Relaxed crystal structures

Na2ZnCl4 (Pnma), relaxed in r2SCAN+rVV10:
{"group": "Pnma", "cell": {"a": 13.488, "b": 7.924, "c": 6.356}, "sites": [["Na", "4a", 0, 0, 0], ["Na", "4c", 0.2307, 0.25, 0.4905], ["Zn", "4c", 0.4083, 0.25, 0.9106], ["Cl", "4c", 0.0641, 0.25, 0.7333], ["Cl", "4c", 0.409, 0.25, 0.2624], ["Cl", "8d", 0.1666, 0.5232, 0.2575]]}

Na2CdCl4 (Pbam), relaxed in r2SCAN+rVV10:
{"group": "Pbam", "cell": {"a": 6.959, "b": 11.853, "c": 3.899}, "sites": [["Cd", "2a", 0, 0, 0], ["Na", "4h", 0.0879, 0.3178, 0.5], ["Cl", "4h", 0.2496, 0.044, 0.5], ["Cl", "4g", 0.3734, 0.2953, 0]]}

Na2ZnBr4 (Pnma), relaxed in r2SCAN+rVV10:
{"group": "Pnma", "cell": {"a": 14.254, "b": 8.387, "c": 6.716}, "sites": [["Na", "4a", 0, 0, 0], ["Na", "4c", 0.2324, 0.25, 0.4895], ["Zn", "4c", 0.4099, 0.25, 0.9031], ["Br", "4c", 0.0671, 0.25, 0.7378], ["Br", "4c", 0.4096, 0.25, 0.2576], ["Br", "8d", 0.1672, 0.5215, 0.2541]]}

Na2(NO3)Cl (Pnma), relaxed in r2SCAN+rVV10:
{"group": "Pnma", "cell": {"a": 6.805, "b": 15.151, "c": 4.028}, "sites": [["Cl", "4a", 0, 0, 0], ["Na", "8d", 0.3368, 0.1047, 0.0121], ["N", "4c", 0.7007, 0.25, 0.0125], ["O", "4c", 0.8166, 0.25, 0.2523], ["O", "8d", 0.643, 0.1782, 0.8934]]}

Na2(NO3)Br (Pnma), relaxed in r2SCAN+rVV10:
{"group": "Pnma", "cell": {"a": 6.957, "b": 15.532, "c": 4.176}, "sites": [["Br", "4a", 0, 0, 0], ["Na", "8d", 0.3388, 0.1105, 0.002], ["N", "4c", 0.7007, 0.25, 0.0241], ["O", "4c", 0.8097, 0.25, 0.2622], ["O", "8d", 0.6467, 0.1799, 0.9061]]}

Na2(NO3)Cl (P2/c), relaxed in r2SCAN+rVV10:
{"group": "P2/c", "cell": {"a": 7.82, "b": 4.633, "c": 6.302, "beta": 113.58}, "sites": [["Cl", "2e", 0, 0.2693, 0.25], ["Na", "4g", 0.2146, 0.2483, 0.7105], ["N", "2f", 0.5, 0.2624, 0.25], ["O", "2f", 0.5, 0.5327, 0.25], ["O", "4g", 0.6346, 0.1285, 0.3955]]}

Na2BeI4 (Pnma), relaxed in r2SCAN+rVV10:
{"group": "Pnma", "cell": {"a": 15.08, "b": 9.08, "c": 7.075}, "sites": [["Na", "4a", 0, 0, 0], ["Na", "4c", 0.233, 0.25, 0.4788], ["Be", "4c", 0.4108, 0.25, 0.8931], ["I", "4c", 0.062, 0.25, 0.7302], ["I", "4c", 0.4103, 0.25, 0.2331], ["I", "8d", 0.1663, 0.5354, 0.2642]]}

Na2BeI4 (Fd-3m), relaxed in r2SCAN+rVV10:
{"group": "Fd-3m", "origin": 2, "cell": {"a": 12.2}, "sites": [["Be", "8a", 0.125, 0.125, 0.125], ["Na", "16d", 0.5, 0.5, 0.5], ["I", "32e", 0.2406, 0.2406, 0.2406]]}

NaLiBeI4 (I-4), relaxed in r2SCAN+rVV10:
{"group": "I-4", "cell": {"a": 6.722, "c": 10.488}, "sites": [["Be", "2a", 0, 0, 0], ["Na", "2b", 0, 0, 0.5], ["Li", "2c", 0, 0.5, 0.25], ["I", "8g", 0.214, 0.2018, 0.1332]]}

NaLiBeI4 (I-4), relaxed in r2SCAN+rVV10:
{"group": "I-4", "cell": {"a": 6.805, "c": 11.211}, "sites": [["Be", "2a", 0, 0, 0], ["Na", "2d", 0, 0.5, 0.75], ["Li", "2c", 0, 0.5, 0.25], ["I", "8g", 0.197, 0.2332, 0.1121]]}

KNaBeI4 (Pnma), relaxed in r2SCAN+rVV10:
{"group": "Pnma", "cell": {"a": 14.676, "b": 10.306, "c": 6.994}, "sites": [["Na", "4a", 0, 0, 0], ["K", "4c", 0.2121, 0.25, 0.3948], ["Be", "4c", 0.4179, 0.25, 0.8614], ["I", "4c", 0.0694, 0.25, 0.7842], ["I", "4c", 0.4352, 0.25, 0.2044], ["I", "8d", 0.1677, 0.5624, 0.2506]]}

KNa3Be2I8 (Pmc21), relaxed in r2SCAN+rVV10:
{"group": "Pmc2_1", "cell": {"a": 9.559, "b": 7.083, "c": 15.185}, "sites": [["K", "2a", 0, 0.1979, 0.227], ["Na", "2b", 0.5, 0.2861, 0.7656], ["Na", "4c", 0.2575, 0.7442, -0.0062], ["Be", "2a", 0, 0.6368, 0.4136], ["Be", "2b", 0.5, 0.8679, 0.5821], ["I", "2a", 0, 0.511, 0.0586], ["I", "2a", 0, 0.9744, 0.4283], ["I", "2b", 0.5, 1.012, 0.9309], ["I", "2b", 0.5, 0.5275, 0.5848], ["I", "4c", 0.3004, -0.0001, 0.1596], ["I", "4c", 0.2082, 0.4729, 0.8339]]}

Na2BeI4 (Pnma), relaxed in r2SCAN:
{"group": "Pnma", "cell": {"a": 15.35, "b": 9.221, "c": 7.123}, "sites": [["Na", "4a", 0, 0, 0], ["Na", "4c", 0.2319, 0.25, 0.4811], ["Be", "4c", 0.4099, 0.25, 0.8943], ["I", "4c", 0.059, 0.25, 0.7282], ["I", "4c", 0.4089, 0.25, 0.2328], ["I", "8d", 0.1653, 0.538, 0.2653]]}

RbNaBeI4 (Pnma), relaxed in r2SCAN:
{"group": "Pnma", "cell": {"a": 15.084, "b": 10.793, "c": 7.069}, "sites": [["Na", "4a", 0, 0, 0], ["Rb", "4c", 0.2073, 0.25, 0.3748], ["Be", "4c", 0.4214, 0.25, 0.8509], ["I", "4c", 0.0684, 0.25, 0.7985], ["I", "4c", 0.4405, 0.25, 0.1901], ["I", "8d", 0.1626, 0.57, 0.245]]}

KNa7Be4I16 (Pm), relaxed in r2SCAN+rVV10:
{"group": "Pm", "cell": {"a": 15.333, "b": 9.224, "c": 7.085, "beta": 89.68}, "sites": [["K", "1a", 0.23, 0, 0.21], ["Na", "1a", 0.726, 0, 0.765], ["Na", "1b", 0.7607, 0.5, 0.2596], ["Na", "1b", 0.2636, 0.5, 0.7143], ["Na", "2c", 0.9865, 0.2548, 0.7287], ["Na", "2c", 0.5004, 0.2538, 0.2413], ["Be", "1a", 0.4181, 0, 0.6348], ["Be", "1a", 0.8986, 0, 0.3429], ["Be", "1b", 0.5851, 0.5, 0.8463], ["Be", "1b", 0.0784, 0.5, 0.1187], ["I", "1a", 0.0457, 0, 0.4722], ["I", "1a", 0.5641, 0, 0.4978], ["I", "1a", 0.4249, 0, 0.9728], ["I", "1a", 0.9019, 0, 0.0032], ["I", "1b", 0.9283, 0.5, 0.0046], ["I", "1b", 0.436, 0.5, 0.9722], ["I", "1b", 0.5863, 0.5, 0.5063], ["I", "1b", 0.0843, 0.5, 0.4583], ["I", "2c", 0.1528, 0.2914, -0.0183], ["I", "2c", 0.6622, 0.2893, 0.9718], ["I", "2c", 0.8228, 0.2123, 0.4701], ["I", "2c", 0.3412, 0.2153, 0.5189]]}

KNa7Be4I16 (P-1), relaxed in r2SCAN+rVV10:
{"group": "P-1", "cell": {"a": 15.142, "b": 9.218, "c": 7.14, "alpha": 90.64, "beta": 89.24, "gamma": 91.05}, "sites": [["K", "1a", 0, 0, 0], ["Na", "1c", 0, 0.5, 0], ["Na", "1f", 0.5, 0, 0.5], ["Na", "1h", 0.5, 0.5, 0.5], ["Na", "2i", 0.2352, 0.2457, 0.4784], ["Na", "2i", 0.7257, 0.2556, 0.0191], ["Be", "2i", 0.411, 0.2484, 0.8934], ["Be", "2i", 0.9024, 0.2656, 0.5996], ["I", "2i", 0.0555, 0.2668, 0.7024], ["I", "2i", 0.5609, 0.2527, 0.7635], ["I", "2i", 0.413, 0.2481, 0.2314], ["I", "2i", 0.8986, 0.2671, 0.263], ["I", "2i", 0.1697, 0.5249, 0.2574], ["I", "2i", 0.1773, 0.9473, 0.2807], ["I", "2i", 0.6654, 0.5429, 0.2319], ["I", "2i", 0.6668, 0.9647, 0.2321]]}

KNa7Be4I16 (Pm), relaxed in r2SCAN+rVV10:
{"group": "Pm", "cell": {"a": 14.582, "b": 7.826, "c": 8.641, "beta": 107.15}, "sites": [["K", "1a", 0.358, 0, 0.551], ["Na", "1a", 0.8527, 0, 0.549], ["Na", "1a", 0.3509, 0, 0.0476], ["Na", "1a", 0.8479, 0, 0.0443], ["Na", "1b", 0.1186, 0.5, 0.4333], ["Na", "1b", 0.6208, 0.5, 0.4323], ["Na", "1b", 0.118, 0.5, 0.9332], ["Na", "1b", 0.6225, 0.5, 0.9362], ["Be", "1a", 0.1154, 0, 0.178], ["Be", "1a", 0.6259, 0, 0.1854], ["Be", "1b", 0.3497, 0.5, 0.8045], ["Be", "1b", 0.8515, 0.5, 0.797], ["I", "1a", 0.0214, 0, 0.3671], ["I", "1a", 0.5283, 0, 0.3653], ["I", "1a", 0.0209, 0, 0.897], ["I", "1a", 0.531, 0, 0.9079], ["I", "1b", 0.4454, 0.5, 0.616], ["I", "1b", 0.948, 0.5, 0.6115], ["I", "1b", 0.4473, 0.5, 0.0839], ["I", "1b", 0.9439, 0.5, 0.0783], ["I", "2c", 0.2223, 0.2464, 0.2307], ["I", "2c", 0.7328, 0.2455, 0.2407], ["I", "2c", 0.2395, 0.2586, 0.751], ["I", "2c", 0.7421, 0.2566, 0.7399]]}

KNa7Be4I16 (Pm), relaxed in r2SCAN:
{"group": "Pm", "cell": {"a": 15.649, "b": 9.352, "c": 7.134, "beta": 89.64}, "sites": [["K", "1a", 0.23, 0, 0.21], ["Na", "1a", 0.7269, 0, 0.759], ["Na", "1b", 0.7631, 0.5, 0.2532], ["Na", "1b", 0.2667, 0.5, 0.7154], ["Na", "2c", 0.9881, 0.2543, 0.7254], ["Na", "2c", 0.5026, 0.2534, 0.239], ["Be", "1a", 0.4193, 0, 0.6342], ["Be", "1a", 0.899, 0, 0.3389], ["Be", "1b", 0.5879, 0.5, 0.8424], ["Be", "1b", 0.0807, 0.5, 0.1159], ["I", "1a", 0.0437, 0, 0.4661], ["I", "1a", 0.563, 0, 0.4987], ["I", "1a", 0.4244, 0, 0.9708], ["I", "1a", 0.9013, 0, 0.0007], ["I", "1b", 0.933, 0.5, 0.0028], ["I", "1b", 0.4414, 0.5, 0.9677], ["I", "1b", 0.5896, 0.5, 0.504], ["I", "1b", 0.087, 0.5, 0.4534], ["I", "2c", 0.1532, 0.2933, 0.9786], ["I", "2c", 0.6627, 0.2914, 0.9682], ["I", "2c", 0.8254, 0.2102, 0.4664], ["I", "2c", 0.3445, 0.2129, 0.517]]}

Na2BeI4 (P21), relaxed in r2SCAN+rVV10:
{"group": "P2_1", "cell": {"a": 7.279, "b": 7.784, "c": 8.467, "beta": 106.67}, "sites": [["Na", "2a", 0.7487, 0.2315, 0.5607], ["Na", "2a", 0.7342, 0.25, 0.0578], ["Be", "2a", 0.2726, 0.3023, 0.1931], ["I", "2a", 0.075, 0.3312, 0.3805], ["I", "2a", 0.0831, 0.3301, 0.9088], ["I", "2a", 0.5114, 0.5299, 0.2539], ["I", "2a", 0.4592, 0.0411, 0.2433]]}

Na2BeI4 (Fddd), relaxed in r2SCAN+rVV10:
{"group": "Fddd", "origin": 2, "cell": {"a": 8.55, "b": 17.001, "c": 13.749}, "sites": [["Be", "8a", 0.125, 0.125, 0.125], ["Na", "16g", 0.125, 0.125, 0.4213], ["I", "32h", 0.9633, 0.0472, 0.2325]]}
